Relaxed point defects in LaSr2Ca3Cu2Zn4Si6 (C2/m)

Each is one defect in a periodic cell, named by the atoms that it adds and removes. Nearby atoms may have rearranged, and its site needn't be the most stable one. Unless it was free, the lattice is the bulk crystal's, which may come from another functional.

One Sr vacancy (Ca9Cu6La3Si18Sr5Zn12), relaxed in r2SCAN:
53
Lattice="-3.6184 -6.3025 -8.5442 3.6184 -6.3025 8.5442 -14.528 0 -8.5403" pbc="T T T"
Cu -15.718 -6.308 -14.835
Ca -14.518 -8.35 -12.796
Ca -14.509 -4.247 -12.817
Si -12.125 -8.347 -10.757
Cu -13.314 -6.308 -10.783
Si -8.445 -6.301 -10.728
Si -12.113 -4.244 -10.729
Sr -7.259 -8.372 -8.56
La -10.956 -6.33 -8.549
Sr -7.226 -4.219 -8.544
Si -9.683 -8.351 -6.369
Si -6.07 -6.294 -6.371
Si -9.67 -4.262 -6.363
Si -13.31 -2.05 -6.353
Si -13.299 -10.572 -6.292
Zn -8.476 -10.486 -6.312
Zn -12.172 -8.425 -6.331
Zn -4.835 -8.414 -6.313
Si -13.367 -6.31 -6.339
Cu -8.472 -6.305 -6.329
Zn -12.117 -4.197 -6.262
Zn -4.807 -4.142 -6.322
Zn -8.463 -2.122 -6.267
Ca -7.264 -12.591 -4.27
Ca -7.264 -8.339 -4.27
Ca -10.893 -6.315 -4.277
Ca -3.635 -6.315 -4.264
Ca -7.264 -4.269 -4.27
Zn -2.411 -4.197 -2.279
Zn -6.065 -2.122 -2.273
Si -1.229 -10.572 -2.248
Zn -6.052 -10.486 -2.228
Zn -9.693 -8.414 -2.227
Si -4.845 -8.351 -2.171
Zn -2.356 -8.425 -2.209
Si -8.458 -6.294 -2.169
Cu -6.056 -6.305 -2.211
Si -1.16 -6.31 -2.201
Si -4.858 -4.262 -2.178
Zn -9.721 -4.142 -2.219
Si -1.218 -2.05 -2.187
La 0 -12.562 0
Sr -7.269 -8.372 0.019
La -3.572 -6.33 0.008
Sr 0 -4.284 0
Sr -7.302 -4.219 0.004
Si -2.403 -8.347 2.217
Si -6.083 -6.301 2.188
Cu -1.214 -6.308 2.243
Si -2.415 -4.244 2.189
Ca -0.01 -8.35 4.256
Ca -0.019 -4.247 4.277
Cu 1.19 -6.308 6.294

One Ca vacancy (Ca8Cu6La3Si18Sr6Zn12), relaxed in r2SCAN:
53
Lattice="-3.6184 -6.3025 -8.5442 3.6184 -6.3025 8.5442 -14.528 0 -8.5403" pbc="T T T"
Cu -15.718 -6.314 -14.868
Ca -14.515 -8.353 -12.829
Ca -14.518 -4.257 -12.816
Si -12.1 -8.35 -10.765
Cu -13.311 -6.303 -10.8
Si -8.435 -6.28 -10.696
Si -12.112 -4.254 -10.743
Sr -7.258 -8.367 -8.551
La -10.891 -6.331 -8.542
La -3.637 -6.291 -8.53
Sr -7.238 -4.235 -8.528
Si -13.287 -10.588 -6.394
Si -13.348 -6.28 -6.388
Zn -8.477 -10.485 -6.275
Zn -4.837 -8.419 -6.268
Si -9.683 -8.35 -6.319
Cu -8.472 -6.303 -6.283
Si -6.071 -6.295 -6.324
Si -9.67 -4.254 -6.34
Zn -12.114 -4.193 -6.316
Si -13.306 -2.055 -6.338
Zn -8.467 -2.114 -6.31
Zn -12.195 -8.424 -6.191
Zn -4.797 -4.114 -6.201
Ca -7.268 -8.353 -4.254
Ca -10.919 -6.301 -4.265
Ca -3.627 -6.304 -4.271
Ca -7.265 -4.257 -4.267
Zn -2.418 -8.419 -2.275
Zn -9.687 -4.182 -2.264
Zn -2.458 -4.114 -2.341
Zn -5.969 -2.122 -2.348
Si -1.223 -10.551 -2.204
Zn -6.051 -10.495 -2.223
Zn -9.697 -8.416 -2.229
Si -4.859 -8.357 -2.201
Si -8.459 -6.301 -2.187
Cu -6.065 -6.314 -2.215
Si -1.184 -6.295 -2.219
Si -1.207 -2.034 -2.167
Si -4.877 -4.286 -2.145
Sr -7.273 -8.371 0.003
Sr 0.003 -8.367 0.008
La -3.618 -6.291 -0.013
Sr -7.273 -4.21 0.003
Sr -0.017 -4.235 -0.015
Si -2.429 -8.337 2.168
Si -6.087 -6.301 2.192
Si -2.414 -4.248 2.206
Cu -1.206 -6.312 2.252
Ca -3.627 -6.301 4.27
Ca -0.009 -4.29 4.273
Cu 1.188 -6.312 6.294

One La vacancy (Ca9Cu6La2Si18Sr6Zn12), relaxed in r2SCAN:
53
Lattice="-3.6184 -6.3025 -8.5442 3.6184 -6.3025 8.5442 -14.528 0 -8.5403" pbc="T T T"
Cu -15.726 -6.302 -14.767
Ca -14.473 -8.338 -12.796
Ca -14.473 -4.267 -12.796
Si -12.118 -8.36 -10.703
Cu -13.31 -6.302 -10.732
Si -8.452 -6.302 -10.726
Si -12.118 -4.245 -10.703
Sr -7.182 -8.322 -8.55
Sr -7.182 -4.283 -8.55
La -10.9 -6.302 -8.486
Si -9.662 -8.364 -6.378
Si -13.361 -6.302 -6.386
Si -9.662 -4.241 -6.378
Zn -8.467 -10.485 -6.349
Zn -4.805 -8.354 -6.284
Cu -8.473 -6.302 -6.269
Zn -4.805 -4.251 -6.284
Zn -8.467 -2.12 -6.349
Si -13.289 -10.563 -6.209
Zn -12.112 -8.426 -6.237
Si -6.105 -6.302 -6.212
Zn -12.112 -4.179 -6.237
Si -13.289 -2.042 -6.209
Ca -7.264 -8.397 -4.27
Ca -10.891 -6.302 -4.284
Ca -3.637 -6.302 -4.257
Ca -7.264 -4.208 -4.27
Ca -7.264 0 -4.27
Si -1.239 -10.563 -2.332
Zn -9.723 -8.354 -2.256
Zn -2.416 -8.426 -2.304
Si -8.423 -6.302 -2.329
Cu -6.055 -6.302 -2.271
Zn -9.723 -4.251 -2.256
Zn -2.416 -4.179 -2.304
Si -1.239 -2.042 -2.332
Zn -6.061 -10.485 -2.191
Si -4.866 -8.364 -2.163
Si -1.166 -6.302 -2.155
Si -4.866 -4.241 -2.163
Zn -6.061 -2.12 -2.191
La -3.628 -6.302 -0.054
Sr 0 -8.446 0
Sr -7.346 -8.322 0.01
Sr -7.346 -4.283 0.01
Sr 0 -4.159 0
Si -2.409 -8.36 2.163
Si -6.076 -6.302 2.186
Cu -1.218 -6.302 2.192
Si -2.409 -4.245 2.163
Ca -0.055 -8.338 4.255
Ca -0.055 -4.267 4.255
Cu 1.198 -6.302 6.227

One Cu vacancy (Ca9Cu5La3Si18Sr6Zn12), relaxed in r2SCAN:
53
Lattice="-3.6184 -6.3025 -8.5442 3.6184 -6.3025 8.5442 -14.528 0 -8.5403" pbc="T T T"
La -18.114 -6.302 -17.02
Ca -14.53 -8.305 -12.866
Ca -14.53 -4.3 -12.866
Ca -10.858 -6.302 -12.798
Cu -13.307 -6.302 -10.797
Si -12.113 -8.359 -10.737
Si -8.441 -6.302 -10.719
Si -12.113 -4.246 -10.737
Sr -14.532 -8.363 -8.565
Sr -14.532 -4.242 -8.565
Sr -7.251 -8.367 -8.539
La -10.889 -6.302 -8.531
Sr -7.251 -4.238 -8.539
Si -13.363 -6.302 -6.364
Si -13.369 -10.474 -6.346
Zn -8.456 -10.472 -6.294
Zn -12.11 -8.419 -6.286
Si -9.67 -8.353 -6.347
Zn -4.857 -8.42 -6.277
Cu -8.475 -6.302 -6.306
Si -6.084 -6.302 -6.34
Si -9.67 -4.252 -6.347
Zn -12.11 -4.186 -6.286
Zn -4.857 -4.185 -6.277
Si -13.369 -2.131 -6.346
Zn -8.456 -2.133 -6.294
Ca -7.274 -8.34 -4.263
Ca -10.896 -6.302 -4.268
Ca -3.596 -6.302 -4.306
Ca -7.274 -4.265 -4.263
Zn -2.417 -8.426 -2.281
Zn -2.417 -4.179 -2.281
Si -1.221 -10.561 -2.199
Zn -6.058 -10.48 -2.231
Zn -9.697 -8.423 -2.248
Si -4.866 -8.353 -2.191
Si -8.461 -6.302 -2.161
Cu -6.06 -6.302 -2.233
Si -1.181 -6.302 -2.229
Si -4.866 -4.252 -2.191
Zn -9.697 -4.182 -2.248
Zn -6.058 -2.125 -2.231
Si -1.221 -2.044 -2.199
La -3.626 -6.302 -0.035
Sr -7.289 -8.338 0.05
Sr -7.289 -4.266 0.05
Si -2.4 -8.338 2.192
Si -5.931 -6.302 2.183
Cu -1.212 -6.302 2.232
Si -2.4 -4.267 2.192
Ca -0.017 -8.335 4.28
Ca -0.017 -4.27 4.28
Cu 1.202 -6.302 6.322

One Zn vacancy (Ca9Cu6La3Si18Sr6Zn11), relaxed in r2SCAN:
53
Lattice="-3.6184 -6.3025 -8.5442 3.6184 -6.3025 8.5442 -14.528 0 -8.5403" pbc="T T T"
Cu -15.71 -6.31 -14.858
Ca -14.512 -8.332 -12.809
Cu -13.312 -6.299 -10.783
Si -12.112 -8.349 -10.725
Si -8.443 -6.306 -10.748
Si -12.109 -4.264 -10.747
Sr -14.528 -4.214 -8.576
Sr -10.917 -10.488 -8.483
Sr -14.469 -8.37 -8.476
Sr -7.265 -4.243 -8.537
La -10.927 -6.354 -8.439
Si -13.383 -10.686 -6.352
Si -6.08 -6.324 -6.354
Si -13.388 -6.189 -6.354
Zn -8.464 -10.485 -6.283
Zn -4.835 -8.414 -6.295
Si -9.574 -8.346 -6.345
Cu -8.468 -6.29 -6.29
Zn -12.105 -4.16 -6.269
Si -9.669 -4.234 -6.327
Zn -4.853 -4.191 -6.3
Zn -8.469 -2.114 -6.289
Si -13.324 -2.031 -6.35
Ca -10.937 -10.502 -4.338
Ca -7.243 -8.353 -4.251
Ca -10.937 -6.352 -4.329
Ca -7.263 -4.254 -4.265
Ca -7.261 -0.002 -4.272
Ca -3.651 -6.326 -4.242
Zn -9.684 -8.422 -2.283
Zn -9.693 -4.188 -2.267
Zn -2.423 -4.195 -2.277
Zn -6.045 -2.116 -2.263
Zn -6.062 -10.506 -2.225
Si -1.222 -10.548 -2.199
Si -4.859 -8.358 -2.168
Zn -2.405 -8.419 -2.219
Si -8.453 -6.296 -2.179
Cu -6.064 -6.3 -2.206
Si -1.174 -6.309 -2.185
Si -4.869 -4.256 -2.183
Si -1.224 -2.056 -2.229
Sr -7.276 -8.373 0.009
La -10.923 -6.306 -0.048
La -3.632 -6.302 0.014
Sr -3.628 -2.072 -0.03
Si -2.42 -8.356 2.195
Si -6.078 -6.304 2.19
Cu -1.21 -6.302 2.24
Si -2.393 -4.238 2.176
Ca 0.061 -8.353 4.197
Ca -0.021 -4.23 4.293
Cu 1.194 -6.303 6.278

One Si vacancy (Ca9Cu6La3Si17Sr6Zn12), relaxed in r2SCAN:
53
Lattice="-3.6184 -6.3025 -8.5442 3.6184 -6.3025 8.5442 -14.528 0 -8.5403" pbc="T T T"
Cu -16.048 -6.302 -14.798
Ca -14.535 -8.393 -12.83
Ca -14.535 -4.212 -12.83
Si -12.121 -8.35 -10.789
Cu -13.312 -6.302 -10.845
Si -12.121 -4.255 -10.789
Si -8.445 -6.302 -10.732
Sr -7.249 -8.357 -8.55
Sr -7.249 -4.248 -8.55
Sr -10.905 -10.531 -8.498
Sr -14.519 -8.362 -8.55
La -10.903 -6.302 -8.541
Sr -14.519 -4.243 -8.55
Sr -10.905 -2.074 -8.498
Si -9.691 -8.351 -6.353
Si -13.346 -6.302 -6.359
Si -9.691 -4.254 -6.353
Si -13.318 -10.486 -6.318
Zn -8.417 -10.412 -6.314
Zn -12.112 -8.387 -6.299
Zn -4.853 -8.408 -6.286
Cu -8.461 -6.302 -6.313
Si -6.073 -6.302 -6.343
Zn -12.112 -4.218 -6.299
Zn -4.853 -4.197 -6.286
Zn -8.417 -2.193 -6.314
Si -13.318 -2.119 -6.318
Ca -10.903 -6.302 -4.263
Ca -7.255 -8.324 -4.244
Ca -3.692 -6.302 -4.227
Ca -7.255 -4.281 -4.244
Zn -2.417 -8.427 -2.257
Zn -2.417 -4.178 -2.257
Si -1.221 -10.552 -2.198
Zn -6.059 -10.489 -2.235
Zn -9.69 -8.42 -2.237
Cu -6.06 -6.302 -2.151
Si -1.173 -6.302 -2.238
Zn -9.69 -4.185 -2.237
Zn -6.059 -2.116 -2.235
Si -1.221 -2.053 -2.198
Si -4.869 -8.355 -2.134
Si -8.453 -6.302 -2.132
Si -4.869 -4.25 -2.134
La -3.549 -6.302 -0.043
Si -2.398 -8.337 2.184
Cu -1.197 -6.302 2.223
Si -2.398 -4.268 2.184
Ca -0.014 -8.33 4.275
Ca -3.603 -6.302 4.253
Ca -0.014 -4.275 4.275
Cu 1.195 -6.302 6.311
La 3.597 -6.302 8.519
